Relaxed structures from a DFT study of an O vacancy near the interface of SiO2 on Si0.75Ge0.25(001) strained to Si

They can include metastable forms and reference structures, such as a clean host or a free molecule. Learned potentials proposed many of the starting structures, and made any amorphous part.

A periodic cell (Ge20H6O68Si113, charge +2), relaxed in HSE06:
207
Lattice="10.8886 0 0 0 10.8886 0 0.5327 0.1803 30.2467" pbc="T T T"
O 10.678 4.953 0.128
O 8.561 2.934 0.261
Si 7.448 1.746 0.631
Si 4.407 4.077 0.584
Si 1.269 1.304 0.653
Si 0.999 6.358 0.691
Si 7.476 7.37 0.749
Si 9.146 9.102 0.695
Si 4.458 9.802 0.927
Si 9.551 3.969 1.081
Si 2.798 5.309 1.846
Si 10.9 8.099 1.941
Si 8.32 0.013 1.988
Si 2.782 0.103 1.999
Si 5.754 2.779 1.97
Si 5.658 8.152 2.013
Si 8.262 5.59 2.112
Si 0.125 2.606 2.226
Si 4.138 6.773 3.235
Si 4.285 1.437 3.316
Si 1.487 9.45 3.275
Si 1.544 4.039 3.407
Si 6.963 4.133 3.43
Si 6.918 9.622 3.406
Si 9.615 1.273 3.49
Si 9.663 6.835 3.489
Ge 5.492 5.447 4.735
Si 2.867 8.156 4.666
Ge 5.523 0.028 4.793
Si 2.928 2.741 4.757
Si 8.317 2.745 4.776
Ge 0.147 5.404 4.796
Si 8.293 8.237 4.77
Ge 0.131 10.774 4.772
Ge 1.526 1.347 6.123
Ge 6.917 6.844 6.14
Si 4.161 9.495 6.134
Ge 6.944 1.413 6.19
Si 9.659 4.043 6.187
Si 4.201 4.084 6.197
Ge 1.539 6.829 6.159
Si 9.632 9.501 6.218
Si 0.133 2.699 7.54
Si 8.295 5.426 7.509
Si 5.534 8.191 7.536
Si 11.008 8.155 7.549
Si 2.848 10.856 7.531
Si 5.564 2.761 7.567
Si 2.869 5.442 7.569
Si 8.305 10.896 7.564
Si 4.185 1.376 8.864
Si 9.647 1.374 8.928
Si 1.508 4.049 8.89
Si 6.959 4.087 8.91
Si 4.204 6.83 8.926
Si 9.643 6.785 8.875
Si 1.485 9.509 8.899
Si 6.919 9.531 8.891
Si 8.292 8.155 10.215
Si 2.882 2.73 10.266
Si 8.307 2.748 10.298
Ge 5.576 5.437 10.298
Ge 10.996 5.392 10.263
Si 2.848 8.194 10.287
Ge 5.526 10.907 10.265
Ge 10.999 10.856 10.301
Si 9.592 9.464 11.64
Ge 1.536 1.367 11.683
Ge 6.891 1.413 11.701
Si 4.215 4.059 11.689
Si 9.654 4.062 11.71
Ge 1.506 6.781 11.674
Ge 6.977 6.831 11.702
Si 4.164 9.565 11.683
Si 11.037 2.715 13.044
Si 10.928 8.098 13.004
Si 5.551 8.233 12.996
Si 8.22 10.812 12.979
Si 2.91 5.423 13.062
Si 8.332 5.428 13.098
Si 2.859 10.898 13.135
Si 5.532 2.777 13.157
Si 9.602 1.281 14.236
Si 1.416 9.424 14.309
Si 1.552 4.051 14.398
Si 4.262 6.88 14.365
Si 6.873 9.522 14.425
Si 6.969 4.131 14.496
Si 9.638 6.8 14.496
Si 4.181 1.414 14.557
Si 10.889 10.747 15.575
Si 8.368 2.643 15.679
Si 2.799 8.149 15.692
Ge 11.087 5.407 15.798
Ge 5.768 5.74 15.836
Si 8.257 8.211 15.8
Si 3.018 2.969 15.934
Ge 5.572 10.908 15.901
O 1.06 0.887 16.281
Si 10.068 3.613 16.955
Si 7.294 1.162 17.14
Si 4.2 4.599 17.073
Si 1.805 6.568 17.116
Si 3.948 9.602 17.088
Si 9.408 9.752 17.082
Si 0.803 2.005 17.425
O 2.308 2.62 17.422
Ge 6.931 7.173 17.505
O 3.02 5.602 17.631
O 8.365 10.905 17.625
H 3.012 10.531 17.776
O 5.021 3.982 18.331
H 9.621 3.998 18.304
O 6.801 2.022 18.431
O 1.087 7.207 18.424
O 9.986 8.958 18.392
Si 5.324 8.559 18.616
O 11.201 1.221 18.75
Si 6.314 3.41 19.101
O 7.542 4.475 19.155
O 9.582 6.429 19.211
Si 10.625 7.68 19.164
Si 8.008 6.022 19.394
O 5.912 9.859 19.445
O 4.759 7.534 19.775
Si 10.914 1.259 20.333
O 5.826 3.117 20.597
O 11.042 8.172 20.646
O 9.324 1.196 20.686
O 0.652 2.633 20.87
Si 5.625 10.422 20.939
O 4.632 0.799 21.001
O 7.736 6.315 20.983
O 0.697 10.81 20.967
O 3.241 2.983 21.241
Si 4.696 2.351 21.449
Si 4.567 7.688 21.379
O 7.03 10.904 21.544
O 1.587 4.987 21.629
Si 10.929 9.472 21.597
O 3.048 7.277 21.74
Si 8.583 0.277 21.802
Si 1.762 3.366 21.77
O 4.925 9.219 21.778
O 9.351 9.745 21.858
O 5.528 6.713 22.231
Si 7.013 6.122 22.419
Si 2.317 6.091 22.55
O 6.945 4.574 22.906
O 5.191 2.527 22.985
O 0.771 9.195 23.006
O 8.711 1.012 23.232
O 1.483 2.845 23.276
O 3.43 5.262 23.389
O 1.319 6.717 23.649
O 7.738 6.954 23.615
Si 6.159 3.501 23.832
H 1.918 3.286 24.005
Si 0.67 8.094 24.168
O 10.038 7.783 24.537
Si 8.068 1.228 24.677
O 7.175 2.573 24.686
O 5.269 4.317 24.919
Si 3.898 5.153 24.911
Si 8.602 7.236 24.94
O 7.188 10.812 25.111
O 1.396 8.628 25.501
O 4.101 6.612 25.567
O 9.295 1.423 25.719
O 2.687 4.352 25.663
O 8.766 5.843 25.784
O 7.959 8.374 25.913
O 5.461 8.891 25.993
Si 6.918 9.59 26.13
H 2.852 10.63 26.054
O 0.759 2.636 26.315
Si 2.176 9.464 26.63
Si 4.57 7.707 26.652
Si 10.154 2.205 26.812
Si 2.005 3.505 26.837
O 9.377 3.586 27.201
Si 8.933 5.141 27.216
O 3.28 8.449 27.297
O 3.13 2.57 27.518
O 5.212 4.219 27.634
O 7.012 10.255 27.632
O 5.418 6.891 27.785
O 1.142 9.981 27.774
O 5.444 1.517 27.911
O 1.471 4.515 27.998
O 7.565 5.308 28.046
O 10.367 1.183 28.064
O 10.113 5.939 28.051
Si 4.567 2.843 28.191
Si 5.989 5.475 28.311
Si 6.416 0.458 28.641
Si 0.61 5.605 28.753
Si 11.039 10.769 28.759
O 1.543 6.826 29.301
O 7.538 1.302 29.433
O 9.946 9.725 29.37
H 7.678 7.242 29.591
O 4.412 3.096 29.792
O 5.555 10.545 29.795
H 2.35 2.409 29.909
O 5.725 5.378 29.92
O 0.927 0.365 30.101

A periodic cell (Ge20H6O68Si113), relaxed in HSE06:
207
Lattice="10.8886 0 0 0 10.8886 0 0.5327 0.1803 30.2467" pbc="T T T"
O 8.327 2.691 0.231
Si 4.424 4.146 0.649
Si 1.818 7.231 0.571
Si 3.796 9.149 0.611
Si 1.295 1.233 0.712
Si 7.248 1.549 0.771
Si 9.438 3.77 0.83
Si 7.457 7.374 0.786
Si 9.163 9.098 0.757
Si 2.854 5.474 1.852
Si 0.145 8.2 1.947
Si 5.55 8.181 1.936
Si 8.318 5.506 1.979
Si 2.813 10.85 1.969
Si 5.683 2.762 2.053
Si 8.308 10.848 2.102
Si 0.063 2.599 2.155
Si 4.211 1.371 3.295
Si 1.516 4.083 3.282
Si 4.223 6.776 3.3
Si 9.725 6.796 3.347
Si 6.997 4.139 3.405
Si 1.463 9.536 3.375
Si 6.843 9.545 3.382
Si 9.63 1.28 3.516
Si 2.88 2.752 4.673
Ge 0.152 5.402 4.744
Si 2.876 8.166 4.674
Si 8.304 8.18 4.673
Si 8.32 2.75 4.775
Ge 5.545 5.433 4.763
Ge 5.51 10.903 4.777
Ge 0.122 10.821 4.852
Ge 1.53 1.401 6.14
Si 4.186 4.058 6.146
Ge 1.537 6.82 6.131
Ge 6.963 6.841 6.136
Si 4.161 9.5 6.142
Ge 6.934 1.401 6.164
Si 9.67 4.056 6.169
Si 9.6 9.465 6.178
Si 5.549 2.748 7.539
Si 11.018 2.724 7.548
Si 2.871 5.431 7.534
Si 8.314 5.426 7.512
Si 11 8.146 7.518
Si 5.552 8.191 7.519
Si 2.85 10.874 7.524
Si 8.291 10.876 7.536
Si 4.188 1.377 8.865
Si 9.638 1.365 8.9
Si 1.514 4.063 8.889
Si 6.952 4.079 8.883
Si 4.207 6.823 8.894
Si 9.653 6.787 8.874
Si 1.476 9.51 8.869
Si 6.917 9.53 8.889
Si 8.296 8.157 10.209
Si 2.884 2.734 10.26
Si 8.299 2.74 10.276
Ge 5.575 5.433 10.276
Ge 11.005 5.402 10.264
Si 2.849 8.195 10.255
Ge 5.526 10.906 10.263
Ge 10.994 10.855 10.28
Si 9.595 9.469 11.632
Ge 1.533 1.365 11.666
Ge 6.891 1.414 11.696
Si 4.218 4.064 11.68
Si 9.651 4.059 11.689
Ge 1.514 6.792 11.665
Ge 6.974 6.829 11.685
Si 4.158 9.562 11.668
Si 11.035 2.716 13.028
Si 10.935 8.107 12.998
Si 5.548 8.233 12.981
Si 8.225 10.816 12.975
Si 2.914 5.428 13.055
Si 8.331 5.426 13.08
Si 2.856 10.898 13.122
Si 5.529 2.781 13.151
Si 9.608 1.286 14.232
Si 1.418 9.433 14.309
Si 1.551 4.053 14.385
Si 4.264 6.885 14.36
Si 6.87 9.523 14.412
Si 4.175 1.416 14.549
Si 6.969 4.135 14.485
Si 9.637 6.802 14.478
Si 10.887 10.751 15.575
Si 8.367 2.647 15.67
Si 2.805 8.156 15.69
Ge 11.087 5.413 15.783
Ge 5.766 5.742 15.831
Si 8.251 8.209 15.787
Si 3.008 2.97 15.93
Ge 5.573 10.913 15.89
O 1.048 0.872 16.323
Si 10.063 3.624 16.942
Si 7.294 1.166 17.129
Si 4.197 4.598 17.063
Si 1.807 6.57 17.103
Si 3.957 9.606 17.09
Si 9.399 9.75 17.065
Si 0.788 2.017 17.437
O 2.296 2.628 17.424
Ge 6.93 7.178 17.502
O 3.018 5.602 17.628
O 8.361 10.905 17.62
H 3.023 10.533 17.783
O 5.017 3.98 18.326
H 9.617 4.012 18.292
O 6.806 2.027 18.425
O 1.087 7.209 18.413
O 9.982 8.958 18.378
Si 5.336 8.572 18.621
O 11.169 1.267 18.776
Si 6.314 3.414 19.093
O 7.539 4.483 19.15
Si 10.625 7.682 19.149
O 9.583 6.43 19.199
Si 8.007 6.031 19.39
O 5.924 9.87 19.458
O 4.772 7.546 19.778
Si 10.908 1.278 20.365
O 5.829 3.122 20.59
O 11.045 8.177 20.628
O 9.327 1.22 20.759
O 0.663 2.64 20.908
O 4.644 0.809 21.015
O 7.75 6.323 20.979
Si 5.636 10.43 20.954
O 0.694 10.812 20.957
O 3.249 2.99 21.245
Si 4.579 7.693 21.384
Si 4.707 2.364 21.459
O 1.592 4.993 21.644
Si 10.934 9.469 21.59
O 7.038 10.911 21.568
O 3.057 7.284 21.732
Si 1.778 3.375 21.802
O 4.931 9.226 21.784
O 9.355 9.735 21.848
Si 8.589 0.27 21.857
O 5.55 6.721 22.224
Si 7.036 6.13 22.426
Si 2.331 6.102 22.558
O 6.976 4.576 22.89
O 5.207 2.55 22.987
O 0.789 9.192 22.986
O 8.72 0.941 23.311
O 1.517 2.847 23.302
O 3.468 5.277 23.357
O 7.758 6.965 23.613
O 1.332 6.73 23.652
Si 6.191 3.514 23.837
H 1.949 3.262 24.052
Si 0.68 8.111 24.174
O 10.039 7.823 24.52
O 7.189 2.568 24.678
Si 8.081 1.223 24.757
O 5.315 4.357 24.906
Si 3.908 5.133 24.891
Si 8.614 7.253 24.955
O 7.184 10.828 25.218
O 1.417 8.669 25.479
O 2.723 4.241 25.552
O 4.043 6.583 25.571
O 9.315 1.495 25.762
O 8.798 5.86 25.775
O 7.949 8.384 25.915
O 5.435 8.823 25.975
Si 6.871 9.563 26.191
H 2.866 10.627 26.152
O 0.772 2.707 26.421
Si 4.54 7.656 26.672
Si 2.16 9.454 26.676
Si 10.164 2.265 26.89
Si 2.041 3.598 26.867
O 9.396 3.654 27.251
Si 9.025 5.238 27.252
O 3.245 8.399 27.313
O 3.145 2.661 27.57
O 5.38 4.113 27.685
O 6.877 10.162 27.701
O 5.386 6.808 27.774
O 1.075 9.949 27.774
O 1.648 4.802 27.855
O 10.234 6.078 27.964
O 10.345 1.19 28.098
O 5.314 1.413 28.07
O 7.642 5.418 28.061
Si 4.578 2.831 28.287
Si 6.061 5.442 28.341
Si 0.638 5.596 28.831
Si 11.009 10.765 28.794
Si 6.076 11.057 28.789
O 9.905 9.75 29.419
O 1.494 6.791 29.513
O 5.004 10.088 29.537
H 7.732 7.326 29.594
O 7.136 0.858 29.792
O 4.38 3.189 29.854
O 10.941 4.547 29.906
O 5.811 5.373 29.947
H 2.401 2.334 29.979
O 0.955 0.33 30.094

A periodic cell (Ge20H6O68Si113, charge +1, net moment 1 μB), relaxed in HSE06:
207
Lattice="10.8886 0 0 0 10.8886 0 0.5327 0.1803 30.2467" pbc="T T T"
O 8.333 2.718 0.276
Si 4.43 4.114 0.623
Si 1.278 1.276 0.693
Si 1.54 6.968 0.706
Si 9.148 9.121 0.733
Si 7.26 1.571 0.76
Si 9.459 3.772 0.844
Si 7.489 7.37 0.758
Si 4.106 9.461 0.773
Si 2.868 5.399 1.882
Si 2.788 0.062 2.015
Si 5.693 2.77 2.05
Si 8.346 5.522 1.973
Si 5.639 8.16 1.987
Si 0.087 8.254 1.993
Si 8.301 10.856 2.091
Si 0.067 2.604 2.177
Si 4.237 1.416 3.341
Si 1.507 4.061 3.335
Si 4.212 6.785 3.29
Si 7.013 4.151 3.395
Si 9.71 6.801 3.389
Si 1.486 9.544 3.381
Si 6.885 9.568 3.43
Si 9.626 1.279 3.518
Si 2.89 2.763 4.726
Si 2.886 8.172 4.684
Si 8.317 8.19 4.723
Si 8.325 2.759 4.775
Ge 0.158 5.414 4.77
Ge 5.554 5.443 4.752
Ge 5.519 10.914 4.8
Ge 0.129 10.828 4.854
Ge 1.549 6.832 6.149
Ge 1.53 1.399 6.162
Ge 6.949 1.417 6.181
Si 4.206 4.082 6.167
Si 9.671 4.059 6.181
Ge 6.958 6.841 6.154
Si 4.169 9.506 6.156
Si 9.623 9.48 6.206
Si 8.318 5.429 7.524
Si 5.558 8.198 7.536
Si 11.015 8.156 7.541
Si 2.857 10.877 7.541
Si 0.135 2.732 7.562
Si 5.562 2.761 7.554
Si 2.885 5.445 7.552
Si 8.304 10.89 7.552
Si 4.197 1.386 8.873
Si 9.648 1.375 8.919
Si 1.524 4.071 8.897
Si 6.962 4.087 8.901
Si 4.217 6.835 8.914
Si 9.661 6.793 8.883
Si 1.488 9.518 8.891
Si 6.928 9.54 8.898
Si 8.305 8.165 10.217
Si 2.893 2.742 10.268
Si 8.309 2.749 10.292
Ge 5.585 5.442 10.29
Ge 11.014 5.408 10.272
Si 2.86 8.204 10.274
Ge 5.535 10.915 10.271
Ge 11.005 10.864 10.295
Si 9.603 9.475 11.641
Ge 1.544 1.375 11.677
Ge 6.9 1.422 11.705
Si 4.227 4.071 11.688
Si 9.663 4.068 11.701
Ge 1.522 6.798 11.675
Ge 6.986 6.838 11.695
Si 4.171 9.573 11.679
Si 11.046 2.723 13.038
Si 10.942 8.112 13.004
Si 5.56 8.241 12.989
Si 8.233 10.822 12.98
Si 2.922 5.434 13.062
Si 8.342 5.434 13.09
Si 2.867 10.907 13.131
Si 5.54 2.788 13.158
Si 9.616 1.292 14.236
Si 1.427 9.438 14.311
Si 1.56 4.06 14.393
Si 4.274 6.891 14.362
Si 6.882 9.531 14.417
Si 6.98 4.141 14.492
Si 9.648 6.808 14.488
Si 4.187 1.424 14.553
Si 10.9 10.758 15.576
Si 8.38 2.654 15.676
Si 2.813 8.161 15.689
Ge 11.097 5.417 15.793
Ge 5.776 5.75 15.833
Si 8.265 8.219 15.791
Si 3.021 2.977 15.934
Ge 5.582 10.919 15.892
O 1.066 0.888 16.303
Si 10.077 3.625 16.951
Si 7.304 1.17 17.131
Si 4.208 4.606 17.067
Si 1.818 6.577 17.106
Si 3.961 9.615 17.084
Si 9.414 9.759 17.072
Si 0.806 2.017 17.435
O 2.312 2.632 17.426
Ge 6.938 7.188 17.497
O 3.029 5.609 17.627
O 8.371 10.912 17.62
H 3.027 10.544 17.774
O 5.027 3.987 18.327
H 9.632 4.009 18.301
O 6.812 2.03 18.423
O 1.101 7.22 18.414
O 9.994 8.966 18.382
Si 5.338 8.579 18.613
O 11.194 1.247 18.764
Si 6.325 3.419 19.091
O 7.55 4.487 19.137
Si 10.635 7.686 19.149
O 9.595 6.433 19.184
Si 8.018 6.035 19.372
O 5.923 9.878 19.447
O 4.768 7.553 19.765
Si 10.921 1.273 20.351
O 5.844 3.125 20.588
O 11.051 8.174 20.632
O 9.336 1.218 20.728
O 0.673 2.641 20.886
Si 5.637 10.437 20.945
O 4.644 0.815 21.012
O 7.752 6.336 20.957
O 0.701 10.812 20.962
O 3.26 3.003 21.235
Si 4.578 7.698 21.371
Si 4.715 2.37 21.451
O 1.598 4.997 21.636
Si 10.933 9.47 21.588
O 7.04 10.922 21.551
O 3.057 7.292 21.726
Si 8.593 0.275 21.826
Si 1.784 3.377 21.783
O 4.939 9.229 21.776
O 9.352 9.737 21.833
O 5.546 6.717 22.205
Si 7.037 6.138 22.398
Si 2.336 6.106 22.549
O 6.992 4.585 22.872
O 5.213 2.561 22.982
O 0.769 9.191 22.995
O 8.729 0.959 23.277
O 1.521 2.846 23.283
O 3.475 5.286 23.354
O 7.756 6.986 23.579
O 1.343 6.729 23.653
Si 6.206 3.526 23.818
H 1.981 3.25 24.022
Si 0.677 8.101 24.173
O 10.045 7.786 24.542
Si 8.079 1.223 24.716
O 7.205 2.581 24.664
O 5.339 4.376 24.893
Si 3.923 5.135 24.881
Si 8.598 7.248 24.929
O 7.167 10.829 25.158
O 2.753 4.214 25.539
O 1.41 8.665 25.483
O 4.039 6.576 25.59
O 9.307 1.449 25.745
O 8.729 5.845 25.748
O 7.939 8.387 25.887
O 5.423 8.84 25.961
Si 6.868 9.572 26.137
H 2.861 10.635 26.128
O 0.75 2.708 26.387
Si 4.533 7.674 26.663
Si 2.159 9.464 26.661
Si 2.028 3.584 26.829
Si 10.146 2.249 26.854
O 9.349 3.625 27.205
Si 8.957 5.2 27.207
O 3.246 8.421 27.317
O 3.103 2.645 27.584
O 6.9 10.192 27.649
O 5.282 4.172 27.659
O 1.621 4.807 27.8
O 5.385 6.857 27.787
O 1.091 9.966 27.776
O 10.161 6.029 27.942
O 5.354 1.467 27.985
O 7.593 5.379 28.047
O 10.348 1.203 28.087
Si 4.555 2.846 28.248
Si 6.016 5.465 28.325
Si 6.181 0.278 28.707
Si 0.554 5.505 28.774
Si 11.019 10.785 28.779
O 9.917 9.764 29.408
O 1.332 6.694 29.571
H 7.703 7.321 29.58
O 5.163 10.262 29.617
O 7.255 0.981 29.674
O 4.407 3.144 29.838
O 10.922 4.424 29.841
O 5.774 5.378 29.936
H 2.391 2.38 29.969
O 0.951 0.354 30.095
